Relaxed structures: Fm-3m PbS(110) on Pca21 ZrO2(110)

3 cells of PbS(110) on 2 of ZrO2(110), with [1-1-2] along [1-10]; the film is strained by +0.4% and −1.2% in the plane and +0.6% along its normal. The learned potential PET-MAD placed the film on the substrate, for up to three pairs of terminations. DFT then relaxed up to 6 Å on each side of the interface, with the rest of the substrate held and the rest of the film rigid, and the same atoms of each slab alone.

The strained slab of Fm-3m PbS(110) alone (33 Pb and 33 S atoms), relaxed in r2SCAN+rVV10:
66
Lattice="0 7.3101 0 -10.1708 0 0 0 0 34.56" pbc="T T F"
Pb -4.52 0.71 6.812
Pb -1.13 3.148 6.811
Pb -7.909 5.585 6.811
S -9.755 0.968 6.875
S -6.365 3.403 6.874
S -2.974 5.84 6.875
Pb -7.988 2.069 8.721
S -2.932 2.082 8.655
S -9.712 4.518 8.655
Pb -4.598 4.505 8.721
Pb -1.207 6.943 8.721
S -6.323 6.955 8.656
Pb -4.602 0.84 11.033
Pb -1.212 3.277 11.033
Pb -7.992 5.714 11.033
S -9.793 1.016 11.058
S -6.403 3.453 11.058
S -3.013 5.89 11.058
Pb -8.038 2.135 13.059
S -2.952 2.135 13.059
S -9.733 4.571 13.059
Pb -4.647 4.571 13.059
S -6.343 7.008 13.059
Pb -1.257 7.008 13.059
S -9.733 0.916 15.173
Pb -4.647 0.916 15.173
S -6.343 3.353 15.173
Pb -1.257 3.353 15.173
Pb -8.038 5.79 15.173
S -2.952 5.79 15.173
Pb -8.038 2.135 17.286
S -2.952 2.135 17.286
S -9.733 4.571 17.286
Pb -4.647 4.571 17.286
S -6.343 7.008 17.286
Pb -1.257 7.008 17.286
S -9.733 0.916 19.399
Pb -4.647 0.916 19.399
S -6.343 3.353 19.399
Pb -1.257 3.353 19.399
Pb -8.038 5.79 19.399
S -2.952 5.79 19.399
Pb -8.038 2.135 21.513
S -2.952 2.135 21.513
S -9.733 4.571 21.513
Pb -4.647 4.571 21.513
S -6.343 7.008 21.513
Pb -1.257 7.008 21.513
Pb -4.63 0.89 23.539
S -9.758 0.952 23.516
Pb -1.24 3.327 23.539
S -6.368 3.389 23.516
Pb -8.02 5.764 23.539
S -2.978 5.826 23.516
Pb -8.035 2.135 25.847
Pb -4.645 4.572 25.847
Pb -1.255 7.008 25.847
S -2.93 2.118 25.915
S -9.711 4.554 25.915
S -6.32 6.991 25.915
S -9.654 0.802 27.704
S -6.264 3.239 27.704
S -2.874 5.675 27.704
Pb -4.732 1.059 27.776
Pb -1.342 3.496 27.776
Pb -8.123 5.933 27.776

The interface (80 O, 33 Pb, 33 S and 40 Zr atoms), relaxed in r2SCAN+rVV10:
186
Lattice="0 7.3101 0 -10.1708 0 0 0 0 56" pbc="T T F"
O -7.349 5.507 7.608
O -2.263 5.507 7.608
Zr -7.817 3.627 8.374
Zr -2.732 3.627 8.374
O -6.318 1.583 8.478
O -1.233 1.583 8.478
O -8.8 1.667 8.496
O -3.714 1.667 8.496
Zr -7.548 7.285 8.539
Zr -2.463 7.285 8.539
O -9.598 4.38 8.638
O -4.513 4.38 8.638
O -8.927 6.842 9.995
O -3.842 6.842 9.995
Zr -10.154 1.344 10.113
Zr -5.069 1.344 10.113
O -7.006 4.057 10.078
O -1.921 4.057 10.078
O -6.351 6.774 10.171
O -1.265 6.774 10.171
Zr -10.163 5.056 10.434
Zr -5.078 5.056 10.434
O -9.506 3.089 10.957
O -4.421 3.089 10.957
O -6.958 1.618 11.322
O -1.873 1.618 11.322
Zr -7.651 6.98 11.91
Zr -2.566 6.98 11.91
Zr -7.636 3.383 12.039
Zr -2.551 3.383 12.039
O -8.896 5.254 12.147
O -3.811 5.254 12.147
O -9.47 0.701 12.217
O -4.384 0.701 12.217
O -6.359 5.104 12.263
O -1.274 5.104 12.263
O -6.919 0.184 13.712
O -1.833 0.184 13.712
O -8.899 3.077 13.679
O -3.814 3.077 13.679
O -6.357 2.944 13.807
O -1.271 2.944 13.807
Zr -10.163 4.796 13.933
Zr -5.077 4.796 13.933
Zr -10.163 1.261 14.058
Zr -5.077 1.261 14.058
O -9.462 6.601 14.57
O -4.376 6.601 14.57
O -6.919 5.098 15.022
O -1.833 5.098 15.022
Zr -7.62 3.129 15.534
Zr -2.534 3.129 15.534
Zr -7.62 6.904 15.659
Zr -2.534 6.904 15.659
O -8.899 1.446 15.786
O -3.814 1.446 15.786
O -6.357 1.312 15.914
O -1.271 1.312 15.914
O -9.462 4.205 15.881
O -4.376 4.205 15.881
O -8.899 6.585 17.331
O -3.814 6.585 17.331
O -6.919 3.693 17.364
O -1.833 3.693 17.364
O -6.357 6.452 17.459
O -1.271 6.452 17.459
Zr -10.163 0.994 17.585
Zr -5.077 0.994 17.585
Zr -10.163 4.769 17.71
Zr -5.077 4.769 17.71
O -9.462 2.799 18.222
O -4.376 2.799 18.222
O -6.919 1.297 18.674
O -1.833 1.297 18.674
Zr -7.62 6.637 19.187
Zr -2.534 6.637 19.187
Zr -7.62 3.102 19.311
Zr -2.534 3.102 19.311
O -8.899 4.954 19.438
O -3.814 4.954 19.438
O -9.462 0.403 19.533
O -4.376 0.403 19.533
O -6.357 4.821 19.566
O -1.271 4.821 19.566
O -3.807 2.748 20.964
O -8.896 2.808 20.975
O -6.903 7.192 21.041
O -1.849 7.172 21.017
O -1.271 2.632 21.12
O -6.358 2.678 21.108
Zr -5.032 4.479 21.192
Zr -0.028 4.508 21.221
Zr -0.059 0.916 21.313
Zr -5.059 0.961 21.379
O -9.447 6.268 21.849
O -4.401 6.307 21.88
O -1.873 4.802 22.293
O -6.714 4.793 22.563
Zr -7.685 2.833 22.821
Zr -2.488 2.842 22.906
O -8.931 1.122 23.023
Zr -7.621 6.66 23.022
O -4.32 3.888 23.124
Zr -2.6 6.522 23.118
O -1.32 0.961 23.222
O -3.821 1.152 23.167
O -9.519 3.865 23.151
O -6.388 1.161 23.292
O -1.729 3.407 24.637
Zr -5.495 4.525 24.573
O -8.943 6.262 24.591
Zr -10.158 0.533 24.683
O -7.305 3.544 24.701
O -3.931 6.258 24.669
O -6.409 6.395 24.672
O -1.253 6.123 24.779
Zr -5.071 0.656 24.892
Zr -0.006 4.381 24.958
O -9.579 2.173 25.625
O -4.952 2.721 25.555
Pb -7.61 2.446 26.887
Pb -3.712 4.163 27.303
S -9.166 4.681 27.416
S -5.497 7.184 27.38
S -2.172 2.047 27.583
Pb -0.543 7.076 27.768
S -5.488 3.469 29.305
Pb -7.131 5.884 29.315
S -8.955 0.945 29.433
Pb -3.975 0.942 29.397
S -2.164 5.807 29.419
Pb -0.493 3.325 29.515
Pb -7.247 2.173 31.585
S -8.88 4.585 31.59
Pb -3.905 4.551 31.586
S -5.608 6.961 31.608
S -2.143 2.144 31.676
Pb -0.463 7.011 31.658
S -8.935 0.936 33.677
Pb -3.849 0.936 33.677
S -5.545 3.373 33.677
Pb -0.459 3.373 33.677
Pb -7.24 5.809 33.677
S -2.154 5.809 33.677
Pb -7.24 2.154 35.791
S -2.154 2.154 35.791
S -8.935 4.591 35.791
Pb -3.849 4.591 35.791
S -5.545 7.028 35.791
Pb -0.459 7.028 35.791
S -8.935 0.936 37.904
Pb -3.849 0.936 37.904
S -5.545 3.373 37.904
Pb -0.459 3.373 37.904
Pb -7.24 5.809 37.904
S -2.154 5.809 37.904
Pb -7.24 2.154 40.017
S -2.154 2.154 40.017
S -8.935 4.591 40.017
Pb -3.849 4.591 40.017
S -5.545 7.028 40.017
Pb -0.459 7.028 40.017
S -8.935 0.936 42.131
Pb -3.849 0.936 42.131
S -5.545 3.373 42.131
Pb -0.459 3.373 42.131
Pb -7.24 5.809 42.131
S -2.154 5.809 42.131
S -2.18 2.19 44.134
S -8.96 4.627 44.134
S -5.57 7.064 44.134
Pb -7.223 2.128 44.157
Pb -3.832 4.565 44.157
Pb -0.442 7.001 44.157
S -8.913 0.919 46.533
Pb -3.847 0.936 46.465
S -5.522 3.356 46.533
Pb -0.457 3.373 46.465
Pb -7.237 5.81 46.465
S -2.132 5.792 46.533
S -2.076 2.04 48.322
S -8.856 4.477 48.322
S -5.466 6.913 48.322
Pb -7.325 2.297 48.394
Pb -3.935 4.734 48.394
Pb -0.544 7.17 48.394
